Relaxed crystal structures

In(SH)S (R3m), relaxed in r2SCAN:
{"group": "R3m", "cell": {"a": 3.893, "c": 19.37}, "sites": [["In", "3a", 0, 0, 0], ["S", "3a", 0, 0, 0.4106], ["S", "3a", 0, 0, 0.6017], ["H", "3a", 0, 0, 0.4814]]}

In(SH)S (P3m1), relaxed in r2SCAN:
{"group": "P3m1", "cell": {"a": 3.885, "c": 6.176}, "sites": [["In", "1a", 0, 0, 0], ["S", "1b", "1/3", "2/3", 0.2439], ["H", "1b", "1/3", "2/3", 0.4625], ["S", "1c", "2/3", "1/3", 0.7951]]}

InHCl2 (Immm), relaxed in r2SCAN:
{"group": "Immm", "cell": {"a": 3.731, "b": 3.746, "c": 12.646}, "sites": [["In", "2a", 0, 0, 0], ["H", "2d", 0.5, 0, 0.5], ["Cl", "4j", 0.5, 0, 0.1387]]}

InHBr2 (Immm), relaxed in r2SCAN:
{"group": "Immm", "cell": {"a": 3.796, "b": 3.894, "c": 13.644}, "sites": [["In", "2a", 0, 0, 0], ["H", "2b", 0, 0.5, 0.5], ["Br", "4j", 0.5, 0, 0.3616]]}

InHI2 (Immm), relaxed in r2SCAN:
{"group": "Immm", "cell": {"a": 3.925, "b": 4.179, "c": 14.94}, "sites": [["In", "2a", 0, 0, 0], ["H", "2b", 0, 0.5, 0.5], ["I", "4j", 0.5, 0, 0.3622]]}

InSbS2 (Pc), relaxed in r2SCAN:
{"group": "Pc", "cell": {"a": 6.559, "b": 5.967, "c": 5.888, "beta": 104.11}, "sites": [["Sb", "2a", 0, 0.224, 0.03], ["S", "2a", -0.0145, 0.1941, 0.4617], ["S", "2a", 0.3702, 0.2659, 0.0885], ["In", "2a", 0.475, 0.7533, 0.1056]]}

InSbS2 (P1), relaxed in r2SCAN:
{"group": "P1", "cell": {"a": 6.377, "b": 6.015, "c": 5.891, "alpha": 89.72, "beta": 100.95, "gamma": 104.2}, "sites": [["Sb", "1a", 0, 0.224, 0.03], ["Sb", "1a", 0.0145, 0.7962, 0.5215], ["S", "1a", 0.0134, 0.2128, 0.4689], ["S", "1a", 0.0089, 0.8096, 0.959], ["S", "1a", 0.3894, 0.3791, 0.0603], ["S", "1a", 0.4015, 0.8463, 0.5551], ["In", "1a", 0.4853, 0.8717, 0.081], ["In", "1a", 0.5073, 0.3749, 0.5881]]}

InGaN2 (Pna21), relaxed in LDA:
{"group": "Pna2_1", "cell": {"a": 5.737, "b": 6.664, "c": 5.394}, "sites": [["In", "4a", 0.089, 0.1239, 0], ["Ga", "4a", 0.0772, 0.6257, 0.0016], ["N", "4a", 0.0653, 0.6088, 0.3592], ["N", "4a", 0.0994, 0.1411, 0.3974]]}

In(SH)S (P21/m), relaxed in r2SCAN:
{"group": "P2_1/m", "cell": {"a": 7.177, "b": 3.759, "c": 6.301, "beta": 97.61}, "sites": [["In", "2e", 0.7038, 0.25, -0.0147], ["S", "2e", 0.1178, 0.25, 0.2043], ["H", "2e", 0.2071, 0.25, 0.409], ["S", "2e", 0.3778, 0.25, 0.764]]}

In(SH)S (Pmn21), relaxed in PBEsol:
{"group": "Pmn2_1", "cell": {"a": 3.802, "b": 6.633, "c": 5.753}, "sites": [["In", "2a", 0, 0.7134, 0.005], ["S", "2a", 0, 0.09, 0.2823], ["S", "2a", 0, 0.3829, 0.7801], ["H", "2a", 0, 0.2137, 0.0816]]}
